Relaxed structures from a DFT study of these cases:
- bis(tert-butylimido)bis(dimethylamido)molybdenum adsorbed on a full inhibitor layer of aniline (bound by aniline + OH* → C6H6N* + H2O; 4.5 per nm²) on amorphous Al2O3 with 7.2 OH per nm²
- the reaction [C6H6N]* + Mo(NtBu)2(NMe2)2 → NMe2* + [C6H6N]Mo(NtBu)2(NMe2) (Mo(NtBu)2(NMe2)2 = bis(tert-butylimido)bis(dimethylamido)molybdenum) at a full inhibitor layer of aniline (bound by aniline + OH* → C6H6N* + H2O; 4.5 per nm²) on amorphous Al2O3 with 7.2 OH per nm²
- the reaction O-H* + Mo(NtBu)2(NMe2)2 → O-Mo(NtBu)2(NMe2)* + HNMe2 (Mo(NtBu)2(NMe2)2 = bis(tert-butylimido)bis(dimethylamido)molybdenum) at a full inhibitor layer of aniline (bound by aniline + OH* → C6H6N* + H2O; 4.5 per nm²) on amorphous Al2O3 with 7.2 OH per nm²
- bis(tert-butylimido)bis(dimethylamido)molybdenum adsorbed on a full inhibitor layer of aniline (bound by aniline + OH* → C6H6N* + H2O; 4.5 per nm²), less one molecule per cell, on amorphous Al2O3 with 7.2 OH per nm²
- the reaction [C6H5N]H* + Mo(NtBu)2(NMe2)2 → [C6H5N]Mo(NtBu)2(NMe2)* + HNMe2 (Mo(NtBu)2(NMe2)2 = bis(tert-butylimido)bis(dimethylamido)molybdenum) at a full inhibitor layer of aniline (bound by aniline + OH* → C6H6N* + H2O; 4.5 per nm²), less one molecule per cell, on amorphous Al2O3 with 7.2 OH per nm²
- the reaction O-H* + Mo(NtBu)2(NMe2)2 → O-Mo(NtBu)2(NMe2)* + HNMe2 (Mo(NtBu)2(NMe2)2 = bis(tert-butylimido)bis(dimethylamido)molybdenum) at a full inhibitor layer of aniline (bound by aniline + OH* → C6H6N* + H2O; 4.5 per nm²), less one molecule per cell, on amorphous Al2O3 with 7.2 OH per nm²

They can include metastable forms and reference structures, such as a clean host or a free molecule. Learned potentials proposed many of the starting structures, and made any amorphous part.

A slab (Al36C24H34N4O57), relaxed in r2SCAN+rVV10 with the first 52 atoms held:
155
Lattice="10.3634 0 0 -0.0736 10.699 0 0 0 30" pbc="T T F"
H 0.559 4.656 6
H 9.607 0.713 6.199
H 5.632 10.403 6.731
O 0.467 5.129 6.829
O 9.748 10.666 6.761
H 9.216 6.821 7.071
O 5.081 10.394 7.52
H 5.85 3.325 7.611
H 1.074 0.032 7.696
O 8.667 6.339 7.703
O 9.895 2.857 7.856
O 7.309 9.059 7.923
O 7.394 1.112 8.008
O 5.21 2.731 8.013
O 2.407 3.369 8.13
Al 9.449 4.684 8.081
Al 1.776 5.05 8.104
O 2.843 6.349 8.106
Al 8.641 10.293 8.097
O 1.708 0.529 8.281
Al 1.059 2.227 8.485
Al 5.694 1.061 8.626
O 7.882 4.029 8.639
O 9.609 8.793 8.656
Al 8.473 2.212 8.85
Al 5.698 9.097 8.78
Al 8.071 7.672 8.858
O 3.776 9.044 9.201
Al 3.864 3.176 9.336
O 0.419 4.942 9.326
O 9.387 0.712 9.424
Al 3.141 7.388 9.432
O 4.031 1.361 9.509
O 6.329 7.542 9.528
Al 2.936 10.63 9.5
O 5.972 10.427 9.972
Al 6.879 4.149 10.114
O 0.801 2.328 10.245
O 5.134 4.168 10.174
Al 10.305 8.272 10.16
O 1.593 7.613 10.329
O 9.011 7.104 10.36
O 7.605 2.534 10.503
O 2.728 4.054 10.619
Al 0.226 0.58 10.739
O 4.096 6.629 10.674
Al 0.954 4.024 10.781
O 1.936 10.629 10.955
O 7.274 5.504 11.122
Al 5.875 6.843 11.183
O 9.971 9.604 11.252
Al 4.009 4.947 11.604
Al 5.86 10.109 11.638
Al 8.901 5.922 11.705
O 10.063 4.53 11.951
Al 8.003 1.804 12.088
Al 1.998 7.282 12.077
O 9.723 1.302 12.225
O 6.359 8.459 12.22
O 4.374 10.565 12.509
O 6.858 0.545 12.581
O 2.494 5.664 12.569
O 5.242 5.961 12.619
O 0.279 7.409 12.634
Al 2.54 10.403 12.675
O 4.482 3.579 12.78
Al 10.107 9.116 12.896
O 2.73 8.555 13.066
O 7.604 3.11 13.167
O 2.316 1.415 13.353
O 8.62 5.894 13.505
O 0.88 10.23 13.535
Al 6.005 3.384 13.746
Al 0.349 1.199 13.758
Al 3.523 2.539 13.811
Al 9.699 4.311 13.83
Al 7.097 8.544 13.908
O 8.84 8.566 13.935
Al 5.432 0.234 14.017
Al 2.263 5.424 14.302
Al 5.159 6.188 14.321
O 0.227 2.861 14.4
Al 9.948 7.005 14.415
O 5.103 1.918 14.488
O 0.558 5.485 14.516
O 2.62 3.744 14.79
O 6.52 7.164 14.816
O 6.709 10.045 14.829
H 1.678 3.368 14.878
O 6.036 4.734 14.906
O 3.513 6.591 14.868
Al 2.847 8.355 14.948
O 4.106 9.825 14.926
O 9.428 0.827 15.04
Al 7.663 5.616 15.114
O 0.986 7.981 15.131
O 8.648 4.132 15.353
Al 9.306 2.528 15.839
Al 8.11 0.004 15.866
H 6.801 2.082 15.928
O 8.892 6.721 15.918
H 4.349 9.751 15.865
H 1.91 1.499 16.033
H 0.87 8.066 16.088
H 8.596 7.56 16.321
N 7.523 1.711 16.542
N 2.866 8.682 16.812
H 4.096 0.914 16.963
H 2.742 9.664 17.045
C 2.066 1.568 17.105
H 2.985 6.02 17.105
N 8.479 9.412 17.084
H 5.785 3.622 17.158
N 10.225 2.564 17.425
H 9.447 9.319 17.376
C 3.296 1.204 17.639
H 5.937 10.103 17.584
C 2.309 7.93 17.838
C 1.036 2.07 17.927
C 7.152 2.119 17.86
C 2.411 6.526 17.871
C 6.244 3.167 18.031
C 7.611 8.814 18.017
C 6.284 9.241 18.15
H 9.668 2.953 18.178
H 9.067 7.394 18.725
C 8.043 7.744 18.814
H 8.425 0.709 18.865
H 1.943 4.709 18.891
C 1.844 5.789 18.9
C 1.621 8.555 18.899
H 1.546 9.641 18.911
C 3.535 1.24 19.007
C 7.724 1.526 18.987
C 5.42 8.62 19.04
H 4.402 8.978 19.131
C 1.289 2.077 19.318
C 5.916 3.618 19.302
H 4.501 0.963 19.408
H 5.205 4.428 19.41
C 7.174 7.126 19.7
C 2.503 1.665 19.839
C 5.855 7.553 19.817
C 1.173 6.421 19.943
C 1.079 7.81 19.936
H 0.507 2.436 19.981
C 7.394 1.985 20.256
H 7.532 6.292 20.294
C 6.495 3.033 20.422
H 5.173 7.07 20.506
H 0.737 5.843 20.749
H 0.561 8.322 20.74
H 2.655 1.695 20.913
H 7.841 1.509 21.121
H 6.24 3.383 21.415

A slab (Al36C24H34N4O57), relaxed in r2SCAN+rVV10 with the first 52 atoms held:
155
Lattice="10.3634 0 0 -0.0736 10.699 0 0 0 30" pbc="T T F"
H 0.559 4.656 6
H 9.607 0.713 6.199
H 5.632 10.403 6.731
O 0.467 5.129 6.829
O 9.748 10.666 6.761
H 9.216 6.821 7.071
O 5.081 10.394 7.52
H 5.85 3.325 7.611
H 1.074 0.032 7.696
O 8.667 6.339 7.703
O 9.895 2.857 7.856
O 7.309 9.059 7.923
O 7.394 1.112 8.008
O 5.21 2.731 8.013
O 2.407 3.369 8.13
Al 9.449 4.684 8.081
Al 1.776 5.05 8.104
O 2.843 6.349 8.106
Al 8.641 10.293 8.097
O 1.708 0.529 8.281
Al 1.059 2.227 8.485
Al 5.694 1.061 8.626
O 7.882 4.029 8.639
O 9.609 8.793 8.656
Al 8.473 2.212 8.85
Al 5.698 9.097 8.78
Al 8.071 7.672 8.858
O 3.776 9.044 9.201
Al 3.864 3.176 9.336
O 0.419 4.942 9.326
O 9.387 0.712 9.424
Al 3.141 7.388 9.432
O 4.031 1.361 9.509
O 6.329 7.542 9.528
Al 2.936 10.63 9.5
O 5.972 10.427 9.972
Al 6.879 4.149 10.114
O 0.801 2.328 10.245
O 5.134 4.168 10.174
Al 10.305 8.272 10.16
O 1.593 7.613 10.329
O 9.011 7.104 10.36
O 7.605 2.534 10.503
O 2.728 4.054 10.619
Al 0.226 0.58 10.739
O 4.096 6.629 10.674
Al 0.954 4.024 10.781
O 1.936 10.629 10.955
O 7.274 5.504 11.122
Al 5.875 6.843 11.183
O 9.971 9.604 11.252
Al 4.009 4.947 11.604
Al 5.862 10.109 11.638
Al 8.901 5.921 11.706
O 10.064 4.531 11.954
Al 8.003 1.804 12.088
Al 1.997 7.283 12.077
O 9.723 1.304 12.223
O 6.358 8.457 12.219
O 4.374 10.559 12.51
O 6.861 0.543 12.581
O 2.49 5.662 12.566
O 5.244 5.958 12.617
O 0.28 7.412 12.641
Al 2.537 10.402 12.678
O 4.481 3.579 12.78
Al 10.103 9.118 12.897
O 2.728 8.554 13.068
O 7.604 3.11 13.167
O 2.314 1.417 13.346
O 8.622 5.895 13.508
O 0.876 10.231 13.538
Al 6.004 3.382 13.744
Al 0.342 1.199 13.758
Al 3.52 2.539 13.807
Al 9.7 4.311 13.835
Al 7.094 8.541 13.906
O 8.837 8.569 13.939
Al 5.416 0.231 14.021
Al 2.263 5.421 14.3
Al 5.161 6.185 14.317
O 0.225 2.859 14.407
Al 9.95 7.008 14.421
O 5.099 1.918 14.486
O 0.559 5.487 14.52
O 2.62 3.742 14.79
O 6.52 7.162 14.815
O 6.688 10.036 14.828
H 1.679 3.367 14.883
O 6.036 4.732 14.905
O 3.516 6.59 14.853
Al 2.852 8.348 14.949
O 4.066 9.852 14.932
O 9.405 0.829 15.026
Al 7.663 5.616 15.115
O 0.991 7.985 15.147
O 8.647 4.132 15.357
Al 9.293 2.522 15.839
Al 8.092 0.004 15.856
H 6.785 2.081 15.917
O 8.892 6.721 15.922
H 4.29 9.791 15.878
H 1.902 1.515 16.024
H 0.889 8.043 16.107
H 8.595 7.561 16.325
N 7.504 1.708 16.535
N 2.914 8.617 16.826
H 4.087 0.921 16.95
C 2.048 1.547 17.098
H 5.776 3.631 17.142
H 3.258 5.964 17.062
N 8.487 9.419 17.071
H 2.728 9.582 17.095
H 9.464 9.353 17.34
N 10.201 2.523 17.432
C 3.279 1.179 17.628
H 5.914 9.987 17.558
C 2.65 6.404 17.84
C 2.431 7.796 17.839
C 1.011 2.021 17.928
C 7.121 2.112 17.851
C 6.221 3.168 18.018
C 7.66 8.814 18.034
H 9.638 2.889 18.192
C 6.314 9.178 18.163
H 2.33 4.529 18.814
H 9.193 7.499 18.778
H 8.369 0.686 18.865
C 2.148 5.599 18.852
C 8.155 7.802 18.868
C 1.707 8.336 18.922
C 3.51 1.177 18.998
C 7.675 1.509 18.982
H 1.549 9.412 18.964
C 5.493 8.552 19.091
H 4.458 8.859 19.176
C 1.253 1.984 19.32
C 5.887 3.62 19.287
H 4.478 0.901 19.397
H 5.186 4.44 19.391
C 2.468 1.567 19.837
C 7.328 7.179 19.792
C 1.432 6.147 19.911
C 1.232 7.524 19.942
C 5.991 7.546 19.91
H 0.464 2.317 19.988
C 7.336 1.966 20.249
C 6.447 3.024 20.411
H 7.735 6.391 20.416
H 5.343 7.059 20.628
H 1.047 5.514 20.701
H 0.683 7.973 20.762
H 2.613 1.566 20.911
H 7.768 1.482 21.117
H 6.188 3.375 21.402

A slab (Al36C36H64MoN8O57), relaxed in r2SCAN+rVV10 with the first 52 atoms held:
202
Lattice="10.3634 0 0 -0.0736 10.699 0 0 0 35" pbc="T T F"
H 0.559 4.656 6
H 9.607 0.713 6.199
H 5.632 10.403 6.731
O 0.467 5.129 6.829
O 9.748 10.666 6.761
H 9.216 6.821 7.071
O 5.081 10.394 7.52
H 5.85 3.325 7.611
H 1.074 0.032 7.696
O 8.667 6.339 7.703
O 9.895 2.857 7.856
O 7.309 9.059 7.923
O 7.394 1.112 8.008
O 5.21 2.731 8.013
O 2.407 3.369 8.13
Al 9.449 4.684 8.081
Al 1.776 5.05 8.104
O 2.843 6.349 8.106
Al 8.641 10.293 8.097
O 1.708 0.529 8.281
Al 1.059 2.227 8.485
Al 5.694 1.061 8.626
O 7.882 4.029 8.639
O 9.609 8.793 8.656
Al 8.473 2.212 8.85
Al 5.698 9.097 8.78
Al 8.071 7.672 8.858
O 3.776 9.044 9.201
Al 3.864 3.176 9.336
O 0.419 4.942 9.326
O 9.387 0.712 9.424
Al 3.141 7.388 9.432
O 4.031 1.361 9.509
O 6.329 7.542 9.528
Al 2.936 10.63 9.5
O 5.972 10.427 9.972
Al 6.879 4.149 10.114
O 0.801 2.328 10.245
O 5.134 4.168 10.174
Al 10.305 8.272 10.16
O 1.593 7.613 10.329
O 9.011 7.104 10.36
O 7.605 2.534 10.503
O 2.728 4.054 10.619
Al 0.226 0.58 10.739
O 4.096 6.629 10.674
Al 0.954 4.024 10.781
O 1.936 10.629 10.955
O 7.274 5.504 11.122
Al 5.875 6.843 11.183
O 9.971 9.604 11.252
Al 4.009 4.947 11.604
Al 5.863 10.104 11.622
Al 8.909 5.91 11.71
O 10.065 4.514 11.962
Al 8.029 1.811 12.09
Al 1.998 7.288 12.069
O 6.367 8.459 12.196
O 9.74 1.294 12.268
O 4.381 10.585 12.474
O 6.875 0.542 12.562
O 2.505 5.689 12.574
O 5.232 5.968 12.621
O 0.276 7.397 12.626
Al 2.544 10.418 12.663
O 4.515 3.57 12.76
Al 10.126 9.11 12.894
O 2.723 8.571 13.047
O 7.647 3.117 13.183
O 2.337 1.391 13.378
O 8.608 5.876 13.511
O 0.885 10.223 13.553
Al 6.028 3.392 13.737
Al 0.359 1.19 13.844
Al 3.549 2.528 13.799
Al 9.66 4.268 13.873
Al 7.108 8.527 13.868
O 8.85 8.565 13.926
Al 5.499 0.24 13.957
Al 2.24 5.436 14.303
Al 5.128 6.184 14.322
O 5.156 1.907 14.445
Al 9.937 6.996 14.412
O 0.198 2.849 14.491
O 0.534 5.483 14.526
O 2.567 3.747 14.619
H 1.632 3.349 14.771
O 6.503 7.163 14.773
O 4.277 9.691 14.818
O 6.764 10.033 14.793
O 6.028 4.739 14.904
O 3.486 6.62 14.91
Al 2.829 8.391 14.918
Al 7.649 5.621 15.116
O 0.981 7.979 15.126
O 9.532 0.785 15.211
O 8.625 4.133 15.418
H 4.617 9.592 15.719
H 6.869 2.019 15.847
O 8.864 6.751 15.893
H 0.777 8.454 15.941
Al 8.064 10.637 15.86
Al 9.294 2.552 16.077
H 8.616 7.603 16.321
N 7.531 1.635 16.522
H 3.965 1.196 16.588
H 6.045 8.101 16.67
N 2.781 9.071 16.694
H 1.53 0.898 16.763
H 3.14 10.015 16.755
C 3.341 2.028 16.901
C 1.967 1.86 17.009
H 5.004 3.387 17.048
N 8.4 9.283 17.097
C 3.94 3.252 17.167
C 1.137 2.9 17.492
H 1.402 6.88 17.466
H 9.306 9.429 17.529
C 3.134 4.314 17.557
C 1.773 4.139 17.721
H 9.368 5.053 17.675
C 6.322 8.14 17.714
C 6.931 1.833 17.81
N 10.13 2.736 17.751
H 3.574 5.284 17.765
H 7.541 3.88 17.911
H 10.283 0.423 17.979
C 2.514 8.652 17.982
H 6.033 10.552 17.95
H 1.153 4.947 18.078
C 7.543 8.726 18.072
C 1.788 7.491 18.276
C 6.219 0.816 18.432
C 7.014 3.083 18.417
H 7.985 5.882 18.44
H 4.561 7.117 18.364
C 9.059 5.63 18.54
H 9.581 6.598 18.519
C 5.492 7.575 18.673
H 3.563 10.309 18.843
C 0.318 0.097 18.934
H 1.33 0.481 19.017
H 0.292 9.706 19.026
C 3.006 9.406 19.064
C 7.886 8.721 19.428
C 6.388 3.312 19.63
C 1.567 7.112 19.596
C 5.638 1.031 19.674
H 8.853 9.096 19.732
N 9.314 4.91 19.756
H 1.005 6.205 19.796
H 8.91 0.445 19.893
N 9.894 0.694 20.009
Mo 9.899 2.999 20.009
H 3.702 3.663 20.008
C 5.828 7.61 20.02
H 6.44 4.3 20.073
H 5.133 0.216 20.178
C 5.717 2.278 20.266
H 2.96 5.207 20.408
C 7.03 8.199 20.386
C 2.785 9.023 20.371
N 1.189 3.15 20.573
C 2.058 7.869 20.654
C 3.318 4.267 20.824
H 9.392 6.721 20.824
H 5.162 7.186 20.761
C 8.952 5.713 20.9
H 7.863 5.858 20.97
H 5.257 2.435 21.229
H 3.189 9.624 21.18
C 0.015 0.126 21.279
H 1.09 0.278 21.317
H 10.112 9.747 21.331
H 7.327 8.229 21.429
H 3.094 1.572 21.516
N 8.934 2.802 21.49
C 2.183 3.54 21.548
H 4.13 4.488 21.524
H 7.181 0.937 21.718
H 1.889 7.56 21.679
H 9.3 5.258 21.822
H 9.92 0.634 22.115
H 1.203 5.389 22.085
H 6.509 3.758 22.213
C 2.719 2.287 22.252
C 1.583 4.496 22.58
C 7.534 1.178 22.717
C 8.259 2.548 22.744
H 1.929 1.808 22.833
H 3.534 2.551 22.932
C 7.231 3.666 23.019
H 8.189 0.376 23.055
H 0.767 4.021 23.115
H 7.732 4.625 23.138
H 2.351 4.797 23.298
H 6.673 1.198 23.39
H 10.081 1.892 23.772
C 9.221 2.54 23.947
H 6.696 3.442 23.945
H 9.581 3.544 24.17
H 8.692 2.174 24.831

A slab (Al36C34H57MoN7O57), relaxed in r2SCAN+rVV10 with the first 52 atoms held:
192
Lattice="10.3634 0 0 -0.0736 10.699 0 0 0 35" pbc="T T F"
H 0.559 4.656 6
H 9.607 0.713 6.199
H 5.632 10.403 6.731
O 0.467 5.129 6.829
O 9.748 10.666 6.761
H 9.216 6.821 7.071
O 5.081 10.394 7.52
H 5.85 3.325 7.611
H 1.074 0.032 7.696
O 8.667 6.339 7.703
O 9.895 2.857 7.856
O 7.309 9.059 7.923
O 7.394 1.112 8.008
O 5.21 2.731 8.013
O 2.407 3.369 8.13
Al 9.449 4.684 8.081
Al 1.776 5.05 8.104
O 2.843 6.349 8.106
Al 8.641 10.293 8.097
O 1.708 0.529 8.281
Al 1.059 2.227 8.485
Al 5.694 1.061 8.626
O 7.882 4.029 8.639
O 9.609 8.793 8.656
Al 8.473 2.212 8.85
Al 5.698 9.097 8.78
Al 8.071 7.672 8.858
O 3.776 9.044 9.201
Al 3.864 3.176 9.336
O 0.419 4.942 9.326
O 9.387 0.712 9.424
Al 3.141 7.388 9.432
O 4.031 1.361 9.509
O 6.329 7.542 9.528
Al 2.936 10.63 9.5
O 5.972 10.427 9.972
Al 6.879 4.149 10.114
O 0.801 2.328 10.245
O 5.134 4.168 10.174
Al 10.305 8.272 10.16
O 1.593 7.613 10.329
O 9.011 7.104 10.36
O 7.605 2.534 10.503
O 2.728 4.054 10.619
Al 0.226 0.58 10.739
O 4.096 6.629 10.674
Al 0.954 4.024 10.781
O 1.936 10.629 10.955
O 7.274 5.504 11.122
Al 5.875 6.843 11.183
O 9.971 9.604 11.252
Al 4.009 4.947 11.604
Al 5.865 10.102 11.625
Al 8.908 5.915 11.711
O 10.065 4.52 11.963
Al 8.023 1.809 12.09
Al 1.996 7.29 12.073
O 6.368 8.453 12.198
O 9.737 1.299 12.251
O 4.38 10.568 12.481
O 6.872 0.54 12.568
O 2.503 5.687 12.569
O 5.232 5.969 12.626
O 0.275 7.398 12.63
Al 2.541 10.407 12.665
O 4.513 3.568 12.754
Al 10.116 9.11 12.895
O 2.718 8.564 13.064
O 7.64 3.113 13.185
O 2.328 1.39 13.357
O 8.609 5.881 13.515
O 0.88 10.221 13.548
Al 6.021 3.388 13.736
Al 0.356 1.191 13.814
Al 3.541 2.522 13.78
Al 9.671 4.281 13.866
Al 7.103 8.517 13.872
O 8.845 8.556 13.93
Al 5.481 0.227 13.971
Al 2.244 5.432 14.296
Al 5.127 6.183 14.329
O 5.139 1.902 14.443
Al 9.938 6.999 14.419
O 0.2 2.849 14.472
O 0.54 5.484 14.526
O 2.562 3.735 14.612
H 1.619 3.342 14.749
O 6.503 7.158 14.791
O 4.241 9.716 14.849
O 6.75 10.015 14.797
O 6.027 4.733 14.905
O 3.482 6.612 14.916
Al 2.817 8.392 14.943
O 9.481 0.797 15.126
Al 7.647 5.622 15.116
O 0.972 7.981 15.141
O 8.64 4.14 15.411
H 6.834 1.967 15.719
H 4.557 9.633 15.762
Al 8.056 10.645 15.849
O 8.872 6.74 15.914
Al 9.235 2.506 15.983
H 0.761 8.332 16.016
N 7.486 1.652 16.438
H 8.645 7.583 16.36
H 3.929 1.084 16.669
H 6.088 8.336 16.715
N 2.785 9.031 16.731
H 3.068 9.999 16.807
C 3.268 1.901 16.937
H 1.463 0.709 16.958
H 4.882 3.308 17.022
C 1.906 1.693 17.084
C 3.824 3.156 17.148
N 8.507 9.385 17.119
H 1.681 6.679 17.353
C 1.071 2.755 17.46
C 3.007 4.218 17.502
C 1.642 4.025 17.627
H 7.448 4.014 17.59
H 9.399 9.613 17.556
C 6.845 1.973 17.685
N 10.054 2.546 17.682
H 3.438 5.199 17.677
H 9.171 5.163 17.808
C 6.395 8.325 17.752
H 0.98 4.839 17.889
H 6.03 0.007 18.004
C 2.287 8.649 17.962
C 7.654 8.84 18.098
C 6.908 3.276 18.164
C 1.752 7.372 18.184
C 6.107 1.023 18.375
H 4.576 7.418 18.425
C 8.851 5.63 18.737
H 7.777 5.869 18.66
C 5.552 7.789 18.717
H 9.369 6.592 18.816
H 2.756 10.525 18.914
C 2.351 9.529 19.062
C 6.248 3.631 19.331
C 8.043 8.777 19.438
C 5.461 1.374 19.546
C 1.358 6.976 19.456
H 0.97 5.976 19.609
Mo 9.743 2.91 19.678
H 6.298 4.652 19.691
H 9.017 9.164 19.721
N 9.158 4.794 19.873
C 5.54 2.673 20.03
C 5.947 7.735 20.049
H 4.903 0.618 20.084
H 3.131 4.17 20.154
C 1.944 9.128 20.322
C 7.201 8.227 20.393
C 1.453 7.843 20.537
H 3.018 1.532 20.563
N 8.598 1.916 20.605
N 0.838 2.937 20.643
H 5.285 7.322 20.8
H 5.047 2.939 20.952
C 8.891 5.433 21.135
H 9.289 6.457 21.136
H 2.019 9.822 21.148
H 6.938 10.553 21.137
C 2.771 4.278 21.177
H 2.18 5.19 21.242
H 7.812 5.504 21.348
H 7.528 8.196 21.426
H 1.152 7.527 21.528
C 2.739 1.786 21.584
C 1.917 3.075 21.595
H 9.494 10.214 21.566
H 3.627 4.384 21.849
C 8.415 1.316 21.922
H 9.354 4.881 21.95
C 7.122 0.497 22.005
H 0.17 0.908 22.046
H 2.155 0.968 22.003
H 6.251 1.148 22.068
C 9.596 0.387 22.222
H 3.641 1.896 22.19
H 7.491 3.098 22.717
H 7.072 10.574 22.904
C 8.312 2.426 22.974
H 9.228 3.007 23.03
C 1.42 3.329 23.023
H 0.802 4.227 23.067
H 9.564 0.042 23.259
H 0.851 2.485 23.409
H 2.283 3.483 23.677
H 8.112 1.994 23.959
